Relaxed point defects in BaSr2O3 (P-3m1)

Each is one defect in a periodic cell, named by the atoms that it adds and removes. Nearby atoms may have rearranged, and its site needn't be the most stable one. Unless it was free, the lattice is the bulk crystal's, which may come from another functional.

One O vacancy (Ba9O26Sr18), loosely relaxed in r2SCAN:
53
Lattice="-11.1941 0 0 -5.5971 -9.6944 0 -5.5971 3.2315 9.1947" pbc="T T T"
Ba -13.039 -9.653 0.092
Ba -9.35 -9.648 0.093
Ba -5.604 -3.283 0.072
O -14.935 -8.644 1.646
O -7.452 -8.644 1.647
O -11.196 -8.591 1.702
O -13.067 -5.381 1.678
O -9.321 -5.384 1.677
O -5.592 -5.4 1.675
O -11.195 -2.157 1.686
O -7.458 -2.139 1.684
O -3.738 -2.138 1.685
Sr -16.793 -7.546 3.149
Sr -13.055 -7.522 3.136
Sr -9.334 -7.522 3.135
Sr -14.908 -4.313 3.126
Sr -11.194 -4.3 3.135
Sr -7.482 -4.314 3.126
Sr -13.048 -1.095 3.128
Sr -9.342 -1.097 3.129
Sr -5.597 -1.09 3.153
O -14.92 -6.465 4.567
O -11.193 -6.467 4.577
O -7.471 -6.464 4.566
O -13.071 -3.238 4.589
O -9.316 -3.24 4.587
O -5.6 -3.231 4.594
O -11.193 0 4.59
O -7.452 -0.005 4.599
O -3.741 -0.004 4.598
Sr -16.79 -5.32 6.012
Sr -13.118 1.036 6.005
Sr -9.271 1.036 6.004
Sr -13.069 -5.41 6.075
Sr -9.319 -5.408 6.077
Sr -14.922 -2.16 6.062
Sr -11.192 -2.162 6.059
Sr -7.47 -2.159 6.063
Sr -5.599 1.086 6.058
O -18.64 -4.311 7.511
O -14.939 -4.31 7.511
O -11.196 -4.312 7.506
O -16.793 -1.075 7.505
O -13.064 -1.107 7.503
O -9.326 -1.109 7.504
O -14.938 2.141 7.507
O -7.447 2.144 7.504
Ba -11.196 -6.467 9.179
Ba -16.792 -3.189 9.18
Ba -13.062 -3.241 9.185
Ba -9.328 -3.241 9.185
Ba -14.917 0.021 9.167
Ba -7.484 0.027 9.164

One O vacancy (Ba9O26Sr18, charge +2), relaxed in HSE06:
53
Lattice="-11.1941 0 0 -5.5971 -9.6944 0 -5.5971 3.2315 9.1947" pbc="T T T"
Ba -13.147 -9.643 0.132
Ba -9.245 -9.646 0.13
Ba -5.595 -3.328 0.133
O -14.892 -8.64 1.632
O -11.194 -8.643 1.645
O -7.501 -8.643 1.631
O -5.597 -5.344 1.625
O -7.448 -2.142 1.643
O -3.745 -2.142 1.645
O -13.075 -5.396 1.683
O -9.314 -5.395 1.681
O -11.195 -2.134 1.679
Sr -16.792 -7.541 3.147
Sr -13.039 -7.505 3.123
Sr -9.35 -7.503 3.124
Sr -14.886 -4.306 3.12
Sr -11.193 -4.306 3.144
Sr -7.505 -4.306 3.12
Sr -13.039 -1.12 3.129
Sr -9.35 -1.12 3.126
Sr -5.598 -1.083 3.143
O -18.613 -6.49 4.631
O -14.971 -6.491 4.631
O -11.196 -6.48 4.595
O -13.076 -3.23 4.601
O -9.311 -3.227 4.602
O -5.598 -3.229 4.592
O -7.455 -0.007 4.588
O -3.741 -0.006 4.588
O -11.193 0.056 4.636
Sr -16.792 -5.204 5.944
Sr -13.224 0.98 5.94
Sr -9.164 0.98 5.941
Sr -13.069 -5.398 6.074
Sr -9.321 -5.398 6.073
Sr -14.926 -2.156 6.063
Sr -7.463 -2.155 6.065
Sr -11.196 -2.145 6.066
Sr -5.598 1.078 6.066
O -18.613 -4.367 7.515
O -14.972 -4.368 7.516
O -11.195 -4.308 7.542
O -16.79 -1.08 7.503
O -13.031 -1.013 7.521
O -9.357 -1.015 7.519
O -14.852 2.138 7.52
O -7.536 2.136 7.521
Ba -16.793 -3.224 9.192
Ba -13.076 -3.229 9.161
Ba -9.314 -3.228 9.162
Ba -18.648 -0.012 9.189
Ba -14.937 -0.011 9.192
Ba -5.597 3.216 9.156

One O vacancy (Ba9O26Sr18, charge +1, atomic moments summing to 0.2 μB), relaxed in HSE06:
53
Lattice="-11.1941 0 0 -5.5971 -9.6944 0 -5.5971 3.2315 9.1947" pbc="T T T"
Ba -5.596 -3.303 0.085
Ba -7.522 0.031 0.092
Ba -3.673 0.029 0.09
O -14.911 -8.626 1.646
O -7.481 -8.626 1.647
O -5.598 -5.368 1.649
O -11.194 -8.63 1.653
O -13.065 -5.393 1.672
O -9.323 -5.393 1.671
O -11.194 -2.151 1.672
O -7.453 -2.15 1.655
O -3.742 -2.149 1.657
Sr -16.791 -7.543 3.14
Sr -13.048 -7.518 3.128
Sr -9.342 -7.517 3.13
Sr -14.898 -4.313 3.124
Sr -11.194 -4.31 3.138
Sr -7.492 -4.312 3.126
Sr -13.044 -1.1 3.123
Sr -9.344 -1.1 3.123
Sr -5.599 -1.077 3.139
O -18.642 -6.474 4.602
O -14.94 -6.473 4.603
O -11.196 -6.473 4.594
O -13.069 -3.227 4.594
O -9.321 -3.226 4.595
O -5.597 -3.234 4.59
O -11.194 0.014 4.607
O -7.463 -0.005 4.595
O -3.732 -0.006 4.593
Sr -16.792 -5.268 5.99
Sr -13.164 1.016 5.985
Sr -9.227 1.016 5.986
Sr -13.066 -5.39 6.069
Sr -9.323 -5.392 6.066
Sr -14.925 -2.16 6.066
Sr -11.196 -2.154 6.071
Sr -7.462 -2.161 6.065
Sr -5.596 1.076 6.061
O -18.64 -4.335 7.521
O -14.945 -4.335 7.521
O -11.193 -4.314 7.534
O -16.791 -1.077 7.512
O -13.051 -1.052 7.519
O -9.337 -1.053 7.517
O -14.898 2.146 7.519
O -7.491 2.144 7.517
Ba -16.792 -3.227 9.183
Ba -13.064 -3.229 9.175
Ba -9.324 -3.227 9.177
Ba -14.93 -0.004 9.185
Ba -7.461 -0.005 9.186
Ba -5.599 3.222 9.181

One O vacancy (Ba9O26Sr18), relaxed in HSE06:
53
Lattice="-11.1941 0 0 -5.5971 -9.6944 0 -5.5971 3.2315 9.1947" pbc="T T T"
Ba 0 0.001 0.001
Ba -13.097 -9.662 0.065
Ba -9.294 -9.66 0.066
Ba -5.6 -3.287 0.052
O -14.942 -8.621 1.678
O -11.195 -8.619 1.662
O -7.445 -8.621 1.678
O -13.062 -5.387 1.661
O -9.326 -5.388 1.662
O -5.596 -5.403 1.686
O -11.195 -2.162 1.667
O -7.462 -2.157 1.666
O -3.732 -2.156 1.666
Sr -13.049 -7.525 3.129
Sr -9.34 -7.525 3.128
Sr -14.908 -4.315 3.129
Sr -11.195 -4.308 3.128
Sr -7.482 -4.315 3.131
Sr -13.052 -1.092 3.127
Sr -9.339 -1.092 3.126
Sr -5.596 -1.085 3.139
Sr -16.792 -7.538 3.153
O -14.899 -6.456 4.579
O -11.193 -6.469 4.587
O -7.491 -6.457 4.578
O -13.062 -3.233 4.589
O -9.327 -3.233 4.589
O -5.598 -3.227 4.585
O -11.195 -0.022 4.584
O -7.457 -0.007 4.584
O -3.738 -0.006 4.585
Sr -16.791 -5.322 6.017
Sr -13.114 1.043 6.013
Sr -9.274 1.043 6.012
Sr -13.063 -5.393 6.07
Sr -9.325 -5.392 6.071
Sr -14.922 -2.157 6.055
Sr -11.195 -2.156 6.067
Sr -7.467 -2.157 6.056
Sr -5.599 1.071 6.06
O -18.655 -4.299 7.517
O -14.927 -4.298 7.517
O -11.195 -4.31 7.526
O -16.792 -1.083 7.52
O -13.073 -1.098 7.517
O -9.318 -1.098 7.516
O -14.945 2.148 7.514
O -7.443 2.151 7.515
Ba -16.792 -3.224 9.184
Ba -13.062 -3.235 9.194
Ba -9.328 -3.235 9.194
Ba -14.923 0.01 9.176
Ba -7.471 0.011 9.174

Na in place of one Sr atom (Ba9NaO27Sr17, charge -1), relaxed in r2SCAN:
54
Lattice="-11.1941 0 0 -5.5971 -9.6944 0 -5.5971 3.2315 9.1947" pbc="T T T"
Ba -16.791 -9.668 0.066
Ba -14.947 -6.475 0.065
Ba -7.434 -6.48 0.063
O -14.841 -8.665 1.617
O -7.544 -8.666 1.618
O -5.595 -5.289 1.619
O -11.193 -8.62 1.676
O -13.052 -5.384 1.677
O -9.329 -5.384 1.676
O -11.191 -2.16 1.676
O -7.459 -2.154 1.675
O -3.73 -2.154 1.674
Na -16.784 -7.542 3.139
Sr -13.086 -7.542 3.134
Sr -9.298 -7.542 3.133
Sr -14.938 -4.334 3.132
Sr -11.189 -4.309 3.142
Sr -7.445 -4.335 3.135
Sr -13.044 -1.054 3.133
Sr -9.339 -1.052 3.135
Sr -5.595 -1.079 3.132
O -11.192 -6.465 4.597
O -14.857 -6.424 4.635
O -7.525 -6.429 4.634
O -13.057 -3.234 4.597
O -9.326 -3.234 4.599
O -5.594 -3.232 4.594
O -11.194 -0.079 4.633
O -7.458 -0.003 4.593
O -3.729 -0.002 4.592
Sr -16.789 -5.423 5.996
Sr -13.029 1.09 5.999
Sr -9.353 1.091 5.997
Sr -13.052 -5.385 6.072
Sr -9.328 -5.387 6.07
Sr -14.912 -2.163 6.063
Sr -11.192 -2.161 6.071
Sr -7.468 -2.163 6.063
Sr -5.594 1.085 6.064
O -11.191 2.151 7.45
O -18.655 -4.299 7.525
O -14.923 -4.299 7.525
O -11.189 -4.312 7.543
O -16.788 -1.081 7.517
O -13.069 -1.085 7.524
O -9.315 -1.084 7.522
O -14.933 2.145 7.524
O -7.453 2.145 7.523
Ba -16.788 -3.245 9.187
Ba -14.914 0.003 9.186
Ba -11.19 0.011 9.174
Ba -7.469 0.003 9.186
Ba -13.043 3.222 9.173
Ba -9.339 3.222 9.174

Na in place of one Sr atom (Ba9NaO27Sr17, charge +1), loosely relaxed in r2SCAN:
54
Lattice="-11.1941 0 0 -5.5971 -9.6944 0 -5.5971 3.2315 9.1947" pbc="T T T"
Ba -7.465 -6.482 0.004
O -5.636 -5.301 1.505
O -7.5 -8.686 1.574
O -11.261 -8.647 1.62
O -13.036 -5.454 1.643
O -3.727 -2.219 1.631
O -7.532 -2.08 1.633
O -9.338 -5.419 1.66
O -11.145 -2.142 1.654
Sr -14.945 -4.393 3.041
Sr -9.3 -7.576 3.087
Na -17.287 -7.504 3.06
Sr -7.45 -4.363 3.07
Sr -11.191 -4.327 3.096
Sr -13.046 -1.11 3.09
Sr -5.6 -1.117 3.068
Sr -12.834 -7.504 3.18
Sr -9.346 -1.244 3.206
O -15.221 -7.246 3.709
O -5.605 -3.291 4.534
O -3.747 -0.019 4.547
O -11.152 -6.474 4.585
O -7.541 -6.453 4.569
O -13.043 -3.284 4.567
O -9.315 -3.244 4.555
O -11.212 -0.189 4.624
O -7.46 -0.025 4.565
O -14.625 -6.348 4.743
Sr -13.049 1.015 5.938
Sr -9.392 1.041 5.86
Sr -16.811 -5.404 5.954
Sr -9.309 -5.411 6.01
Sr -14.912 -2.207 5.995
Sr -7.431 -2.19 6.034
Sr -5.566 1.027 6.047
Sr -12.949 -5.327 6.111
Sr -11.22 -2.195 6.056
O -14.929 -4.365 7.447
O -11.226 2.168 7.396
O -18.651 -4.347 7.499
O -16.797 -1.105 7.462
O -13.07 -1.106 7.468
O -14.912 2.143 7.52
O -11.138 -4.352 7.562
O -9.314 -1.181 7.557
O -7.349 2.182 7.584
Ba -12.952 3.147 8.985
Ba -16.755 -3.255 9.129
Ba -9.328 -3.196 9.135
Ba -14.905 -0.046 9.146
Ba -11.2 0 9.135
Ba -9.324 3.197 9.146
Ba -5.616 3.171 9.124
Ba -18.639 -0.029 9.161

Na in place of one Sr atom (Ba9NaO27Sr17, charge +3), loosely relaxed in r2SCAN:
54
Lattice="-11.1941 0 0 -5.5971 -9.6944 0 -5.5971 3.2315 9.1947" pbc="T T T"
O -5.625 -5.317 1.542
O -11.247 -8.654 1.617
O -7.496 -8.685 1.578
O -13.029 -5.453 1.64
O -3.727 -2.206 1.63
O -11.141 -2.125 1.643
O -7.521 -2.085 1.636
O -9.328 -5.423 1.668
Sr -14.938 -4.361 3.031
Sr -9.309 -7.576 3.094
Na -17.306 -7.502 3.054
Sr -11.176 -4.322 3.099
Sr -7.464 -4.345 3.089
Sr -13.039 -1.097 3.086
Sr -5.606 -1.111 3.081
Sr -12.816 -7.512 3.171
Sr -9.339 -1.222 3.203
O -15.221 -7.232 3.667
O -13.052 -3.296 4.547
O -5.59 -3.302 4.534
O -3.732 -0.02 4.535
O -11.156 -6.464 4.588
O -7.531 -6.456 4.576
O -9.315 -3.236 4.56
O -11.206 -0.174 4.637
O -7.464 -0.018 4.553
O -14.675 -6.369 4.706
Sr -9.367 1.011 5.926
Sr -16.831 -5.407 5.97
Sr -9.312 -5.41 6.006
Sr -14.92 -2.197 5.99
Sr -7.433 -2.193 6.032
Sr -13.06 1.032 5.957
Sr -5.563 1.029 6.038
Sr -12.946 -5.338 6.111
Sr -11.204 -2.212 6.058
O -14.92 -4.356 7.436
O -11.226 2.148 7.418
O -18.649 -4.349 7.508
O -9.315 -1.174 7.544
O -16.789 -1.108 7.457
O -13.059 -1.119 7.458
O -14.918 2.136 7.528
O -7.38 2.159 7.535
O -11.139 -4.345 7.558
Ba -12.971 3.156 9.008
Ba -16.758 -3.258 9.127
Ba -9.321 -3.201 9.146
Ba -11.2 -0.005 9.138
Ba -9.331 3.189 9.137
Ba -5.633 3.174 9.117
Ba -13.06 -3.257 9.191
Ba -18.641 -0.028 9.162
Ba -14.906 -0.048 9.15

Na in place of one Sr atom (Ba9NaO27Sr17, atomic moments summing to 0.3 μB), loosely relaxed in r2SCAN:
54
Lattice="-11.1941 0 0 -5.5971 -9.6944 0 -5.5971 3.2315 9.1947" pbc="T T T"
Ba -7.457 -6.49 0.015
O -5.638 -5.28 1.503
O -11.215 -8.659 1.624
O -7.54 -8.697 1.573
O -13.029 -5.427 1.649
O -9.337 -5.422 1.647
O -11.166 -2.173 1.641
O -3.729 -2.219 1.637
O -7.494 -2.135 1.631
Na -17.242 -7.564 3.036
Sr -9.317 -7.578 3.087
Sr -12.906 -7.53 3.147
Sr -14.944 -4.399 3.057
Sr -7.452 -4.355 3.066
Sr -11.189 -4.325 3.095
Sr -13.048 -1.123 3.088
Sr -5.596 -1.124 3.078
Sr -9.349 -1.182 3.16
O -15.235 -7.152 3.763
O -5.598 -3.296 4.537
O -3.737 -0.031 4.544
O -11.157 -6.477 4.581
O -7.54 -6.464 4.56
O -13.038 -3.278 4.576
O -9.312 -3.251 4.555
O -11.229 -0.189 4.623
O -7.446 -0.03 4.563
O -14.627 -6.27 4.832
Sr -13.044 1.025 5.94
Sr -9.381 1.06 5.869
Sr -16.818 -5.421 5.959
Sr -9.298 -5.419 6.02
Sr -14.914 -2.206 6
Sr -7.446 -2.185 6.024
Sr -5.573 1.029 6.028
Sr -12.925 -5.321 6.135
Sr -11.192 -2.184 6.05
O -11.2 2.151 7.368
O -18.634 -4.345 7.477
O -14.92 -4.335 7.475
O -16.791 -1.11 7.468
O -13.074 -1.114 7.473
O -9.306 -1.146 7.509
O -14.921 2.123 7.501
O -7.384 2.145 7.536
O -11.126 -4.34 7.553
Ba -12.981 3.149 9.026
Ba -16.776 -3.268 9.135
Ba -14.906 -0.045 9.149
Ba -11.19 0 9.113
Ba -7.462 -0.032 9.145
Ba -9.326 3.187 9.114
Ba -9.341 -3.221 9.193
Ba -5.618 3.179 9.153

Na in place of one Sr atom (Ba9NaO27Sr17, charge +2, atomic moments summing to 0.9 μB), loosely relaxed in r2SCAN:
54
Lattice="-11.1941 0 0 -5.5971 -9.6944 0 -5.5971 3.2315 9.1947" pbc="T T T"
O -7.504 -8.688 1.571
O -11.262 -8.649 1.619
O -13.056 -5.458 1.64
O -5.605 -5.328 1.551
O -3.737 -2.212 1.629
O -11.15 -2.125 1.645
O -7.525 -2.094 1.632
O -9.332 -5.416 1.658
Na -17.328 -7.488 3.047
Sr -14.932 -4.33 3.039
Sr -9.312 -7.572 3.09
Sr -11.187 -4.327 3.093
Sr -7.472 -4.35 3.092
Sr -13.05 -1.094 3.079
Sr -5.614 -1.105 3.074
Sr -12.826 -7.513 3.167
Sr -9.333 -1.241 3.192
O -15.255 -7.249 3.691
O -5.598 -3.297 4.536
O -3.738 -0.021 4.54
O -11.17 -6.47 4.583
O -7.543 -6.452 4.578
O -13.058 -3.294 4.555
O -9.324 -3.237 4.556
O -11.192 -0.162 4.635
O -7.479 -0.014 4.557
O -14.679 -6.372 4.701
Sr -9.365 1 5.948
Sr -16.844 -5.398 5.967
Sr -9.318 -5.412 6.005
Sr -14.924 -2.195 6.002
Sr -7.428 -2.194 6.03
Sr -13.073 1.034 5.952
Sr -5.565 1.023 6.038
Sr -12.95 -5.333 6.104
Sr -11.22 -2.209 6.052
O -14.922 -4.371 7.443
O -11.222 2.143 7.418
O -18.656 -4.35 7.503
O -11.154 -4.339 7.548
O -9.325 -1.167 7.542
O -16.807 -1.106 7.464
O -13.059 -1.11 7.462
O -14.92 2.147 7.523
O -7.383 2.171 7.544
Ba -12.968 3.149 9.004
Ba -16.758 -3.256 9.128
Ba -9.316 -3.206 9.115
Ba -14.914 -0.044 9.141
Ba -11.22 -0.008 9.142
Ba -9.339 3.193 9.147
Ba -5.631 3.175 9.111
Ba -13.077 -3.25 9.186
Ba -18.638 -0.025 9.162

K in place of one Sr atom (Ba9KO27Sr17, charge -1), relaxed in r2SCAN:
54
Lattice="-11.1941 0 0 -5.5971 -9.6944 0 -5.5971 3.2315 9.1947" pbc="T T T"
Ba -14.929 -6.47 0.048
Ba -7.452 -6.471 0.047
Ba -11.192 0.008 0.049
O -14.785 -8.698 1.572
O -7.598 -8.697 1.573
O -5.594 -5.229 1.571
O -11.191 -8.615 1.684
O -13.048 -5.382 1.686
O -9.334 -5.382 1.686
O -11.191 -2.163 1.685
O -7.464 -2.156 1.681
O -3.725 -2.156 1.68
K -16.788 -7.54 3.123
Sr -13.068 -7.542 3.135
Sr -9.315 -7.541 3.136
Sr -14.928 -4.318 3.132
Sr -7.455 -4.317 3.134
Sr -13.053 -1.071 3.134
Sr -9.33 -1.07 3.136
Sr -5.595 -1.08 3.129
Sr -11.191 -4.307 3.15
O -11.192 -6.466 4.6
O -13.06 -3.233 4.6
O -9.323 -3.232 4.601
O -5.593 -3.23 4.593
O -7.455 -0.005 4.591
O -3.733 -0.006 4.59
O -14.806 -6.396 4.667
O -7.575 -6.397 4.667
O -11.193 -0.138 4.666
Sr -16.788 -5.406 6.01
Sr -13.044 1.083 6.008
Sr -9.34 1.084 6.007
Sr -13.048 -5.382 6.081
Sr -9.334 -5.383 6.079
Sr -14.916 -2.161 6.066
Sr -11.192 -2.168 6.079
Sr -7.465 -2.162 6.064
Sr -5.593 1.082 6.063
O -11.192 2.15 7.398
O -18.646 -4.29 7.528
O -14.93 -4.29 7.528
O -16.789 -1.079 7.517
O -13.079 -1.083 7.528
O -9.303 -1.082 7.526
O -14.937 2.134 7.527
O -7.447 2.133 7.526
O -11.19 -4.313 7.573
Ba -16.788 -3.241 9.191
Ba -14.919 0.001 9.191
Ba -11.191 0.034 9.164
Ba -7.464 0.002 9.192
Ba -13.024 3.212 9.161
Ba -9.357 3.212 9.161

K in place of one Sr atom (Ba9KO27Sr17, charge +1), loosely relaxed in r2SCAN:
54
Lattice="-11.1941 0 0 -5.5971 -9.6944 0 -5.5971 3.2315 9.1947" pbc="T T T"
Ba -11.189 -6.437 0.005
Ba -13.105 -3.313 0.023
Ba -9.272 -3.312 0.024
Ba -15.013 -6.521 0.075
Ba -7.356 -6.518 0.07
O -16.103 -8.76 1.602
O -6.444 -8.778 1.609
O -5.595 -5.143 1.588
O -11.186 -8.569 1.677
O -13.102 -5.469 1.706
O -9.273 -5.473 1.702
O -11.188 -2.306 1.674
O -7.527 -2.033 1.66
O -3.663 -2.04 1.663
Sr -14.925 -4.266 3.126
Sr -7.458 -4.26 3.129
Sr -12.938 -1.102 3.139
Sr -9.446 -1.099 3.134
Sr -5.596 -1.057 3.073
Sr -11.183 -4.285 3.151
Sr -12.969 -7.429 3.259
Sr -9.393 -7.431 3.257
K -16.798 -7.256 3.429
O -7.496 0.044 4.542
O -3.691 0.041 4.541
O -11.187 -6.487 4.624
O -13.042 -3.213 4.576
O -9.336 -3.199 4.578
O -5.593 -3.206 4.607
O -14.748 -6.352 4.687
O -7.631 -6.346 4.692
O -11.185 -0.141 4.756
Sr -5.588 0.96 5.987
Sr -13.037 1.077 6.001
Sr -9.34 1.087 6.006
Sr -16.782 -5.304 6.061
Sr -13.072 -5.308 6.073
Sr -9.307 -5.309 6.069
Sr -11.193 -2.18 6.115
Sr -14.89 -2.144 6.068
Sr -7.483 -2.144 6.07
O -16.785 -1.014 7.485
O -14.758 2.062 7.468
O -7.616 2.065 7.472
O -11.187 -4.393 7.553
O -18.669 -4.269 7.562
O -14.906 -4.268 7.561
O -13.035 -1.173 7.593
O -9.344 -1.192 7.601
O -11.182 2.307 7.568
Ba -5.588 2.897 8.74
Ba -18.628 -6.463 9.105
Ba -14.914 -6.457 9.122
Ba -11.18 0.044 9.15

Rb in place of one Ba atom (Ba8O27RbSr18, charge -1), relaxed in r2SCAN:
54
Lattice="-11.1941 0 0 -5.5971 -9.6944 0 -5.5971 3.2315 9.1947" pbc="T T T"
Ba -11.196 -6.466 0.012
O -11.196 -8.627 1.66
O -13.067 -5.384 1.659
O -9.323 -5.383 1.659
O -5.6 -5.386 1.664
O -7.464 -2.158 1.663
O -3.734 -2.158 1.663
O -14.838 -8.567 1.759
O -7.554 -8.569 1.759
O -11.197 -2.259 1.759
Sr -16.793 -7.558 3.107
Sr -13.06 -7.539 3.145
Sr -9.332 -7.538 3.145
Sr -14.924 -4.313 3.126
Sr -11.196 -4.312 3.146
Sr -7.469 -4.312 3.128
Sr -13.048 -1.07 3.11
Sr -9.345 -1.07 3.108
Sr -5.6 -1.075 3.126
O -11.196 -6.466 4.627
O -14.939 -6.446 4.591
O -7.451 -6.446 4.591
O -13.086 -3.235 4.59
O -9.307 -3.231 4.591
O -5.599 -3.234 4.592
O -11.195 -0.002 4.561
O -7.454 -0.023 4.59
O -3.746 -0.023 4.589
Sr -11.198 -2.158 6.041
Sr -13.063 1.072 6.04
Sr -9.33 1.074 6.041
Sr -16.793 -5.394 6.058
Sr -13.052 -5.395 6.076
Sr -9.34 -5.394 6.075
Sr -14.923 -2.154 6.058
Sr -7.469 -2.153 6.058
Sr -5.6 1.086 6.077
O -11.195 -4.213 7.424
O -14.841 2.102 7.424
O -7.551 2.101 7.425
O -18.654 -4.309 7.521
O -14.932 -4.309 7.522
O -16.793 -1.085 7.522
O -13.068 -1.083 7.524
O -9.326 -1.083 7.523
O -11.197 2.156 7.523
Ba -13.037 -3.276 9.189
Ba -9.355 -3.275 9.19
Ba -14.953 0.042 9.189
Ba -11.196 -0.002 9.179
Ba -7.441 0.04 9.189
Ba -13.11 3.23 9.19
Ba -9.283 3.23 9.189
Rb -5.599 3.23 9.192

Rb in place of one Ba atom (Ba8O27RbSr18, charge +1), relaxed in r2SCAN:
54
Lattice="-11.1941 0 0 -5.5971 -9.6944 0 -5.5971 3.2315 9.1947" pbc="T T T"
Ba -7.463 -6.505 0.079
Ba -9.355 -3.233 0.086
Rb -11.454 -0.149 0.413
O -11.269 -8.643 1.595
O -13.11 -5.442 1.602
O -5.576 -5.397 1.645
O -9.227 -5.335 1.578
O -7.453 -2.134 1.643
O -3.692 -2.13 1.714
O -14.873 -8.588 1.776
O -7.648 -8.489 1.797
O -11.168 -2.378 1.793
Sr -16.772 -7.526 3.108
Sr -13.066 -7.549 3.117
Sr -14.898 -4.318 3.125
Sr -7.362 -4.253 3.066
Sr -13.103 -1.108 3.136
Sr -9.304 -1.076 3.105
Sr -5.593 -1.053 3.132
Sr -9.376 -7.556 3.155
Sr -11.229 -4.342 3.152
O -11.205 -6.47 4.531
O -18.564 -6.49 4.579
O -14.901 -6.45 4.613
O -5.581 -3.229 4.571
O -9.305 -3.137 4.58
O -11.229 -0.03 4.583
O -7.435 0.014 4.62
O -13.016 -3.251 4.662
O -14.915 0.047 4.666
Sr -9.073 -5.238 5.771
Sr -12.941 1.037 5.945
Sr -11.165 -2.048 5.955
Sr -9.323 1.077 6.021
Sr -13.027 -5.503 6.078
Sr -16.715 -5.377 6.072
Sr -14.897 -2.141 6.097
Sr -7.408 -2.099 6.069
Sr -5.676 1.167 6.075
O -7.632 2.05 7.436
O -9.935 -6.586 7.523
O -10.728 -5.259 7.503
O -18.573 -4.264 7.472
O -14.823 -4.308 7.538
O -9.375 -1.171 7.503
O -13.016 -1.054 7.507
O -16.736 -0.99 7.536
O -11.304 2.15 7.506
Ba -18.756 -6.426 9.191
Ba -20.534 -3.349 9.188
Ba -16.794 -3.237 9.178
Ba -11.158 0.009 9.166
Ba -7.474 -0.012 9.184
Ba -9.339 3.218 9.177

As in place of one O atom (AsBa9O26Sr18, charge -1), relaxed in r2SCAN:
54
Lattice="-11.1941 0 0 -5.5971 -9.6944 0 -5.5971 3.2315 9.1947" pbc="T T T"
Ba -14.93 -6.464 0.012
Ba -7.463 -6.466 0.008
Ba -11.199 0.001 0.009
Ba -13.238 -9.608 0.12
Ba -9.162 -9.605 0.139
Ba -5.606 -3.413 0.155
O -13.051 -5.382 1.641
O -9.336 -5.385 1.642
O -11.197 -2.162 1.638
O -11.19 -8.556 1.697
O -7.518 -2.188 1.691
O -3.682 -2.184 1.697
O -14.988 -8.574 1.826
O -7.391 -8.569 1.822
O -5.596 -5.475 1.809
Sr -13.046 -7.505 3.129
Sr -9.343 -7.501 3.135
Sr -14.883 -4.319 3.131
Sr -11.198 -4.309 3.105
Sr -7.51 -4.319 3.132
Sr -13.033 -1.11 3.134
Sr -9.359 -1.111 3.129
Sr -5.602 -1.074 3.059
Sr -16.79 -7.542 3.23
O -5.596 -3.179 4.526
O -7.417 -0.033 4.531
O -3.779 -0.032 4.528
O -14.84 -6.412 4.581
O -11.194 -6.439 4.583
O -7.546 -6.412 4.582
O -13.041 -3.243 4.58
O -9.349 -3.246 4.581
O -11.193 -0.101 4.582
Sr -16.794 -5.226 5.943
Sr -9.19 0.99 5.944
Sr -14.927 -2.159 6.03
Sr -7.464 -2.161 6.03
Sr -13.205 0.993 5.951
Sr -5.6 1.078 6.027
Sr -13.068 -5.392 6.073
Sr -9.329 -5.391 6.069
Sr -11.197 -2.15 6.076
O -18.711 -4.226 7.487
O -14.872 -4.222 7.49
O -13.114 -1.166 7.491
O -9.276 -1.175 7.487
O -16.795 -1.079 7.483
O -15.026 2.147 7.491
O -7.353 2.154 7.491
O -11.192 -4.314 7.568
As -11.187 2.156 7.609
Ba -16.797 -3.282 9.129
Ba -14.905 0.007 9.135
Ba -7.505 0.014 9.131

As in place of one O atom (AsBa9O26Sr18, charge +1, atomic moments summing to 1.2 μB), loosely relaxed in r2SCAN:
54
Lattice="-11.1941 0 0 -5.5971 -9.6944 0 -5.5971 3.2315 9.1947" pbc="T T T"
Ba -13.211 -9.6 0.208
Ba -9.179 -9.6 0.204
Ba -5.596 -3.455 0.25
O -11.193 -8.594 1.641
O -14.959 -8.625 1.738
O -7.432 -8.623 1.737
O -13.062 -5.382 1.663
O -9.326 -5.384 1.663
O -11.194 -2.152 1.675
O -7.483 -2.163 1.665
O -3.713 -2.16 1.661
O -5.6 -5.496 1.782
Sr -13.035 -7.475 3.134
Sr -9.355 -7.475 3.135
Sr -14.862 -4.324 3.138
Sr -11.192 -4.308 3.142
Sr -7.529 -4.325 3.14
Sr -13.023 -1.135 3.137
Sr -9.367 -1.136 3.138
Sr -5.598 -1.075 3.107
Sr -16.791 -7.541 3.211
O -5.597 -3.153 4.512
O -7.423 -0.012 4.541
O -3.773 -0.014 4.541
O -11.195 -6.465 4.588
O -14.874 -6.442 4.583
O -7.511 -6.447 4.588
O -13.058 -3.234 4.592
O -9.33 -3.234 4.595
O -11.196 -0.034 4.636
Sr -16.789 -5.134 5.887
Sr -13.267 0.955 5.914
Sr -9.123 0.959 5.913
Sr -14.925 -2.154 6.043
Sr -7.463 -2.152 6.044
Sr -5.598 1.082 6.047
Sr -13.072 -5.389 6.079
Sr -9.317 -5.391 6.079
Sr -11.196 -2.147 6.09
O -18.654 -4.275 7.49
O -14.927 -4.274 7.49
O -16.791 -1.067 7.474
O -13.087 -1.099 7.502
O -9.305 -1.094 7.502
O -14.929 2.141 7.498
O -7.463 2.142 7.497
As -11.196 2.159 7.516
O -11.193 -4.317 7.569
Ba -16.791 -3.223 9.15
Ba -13.07 -3.234 9.182
Ba -9.319 -3.233 9.183
Ba -14.916 0.004 9.158
Ba -7.47 0.004 9.156
Ba -5.598 3.211 9.178
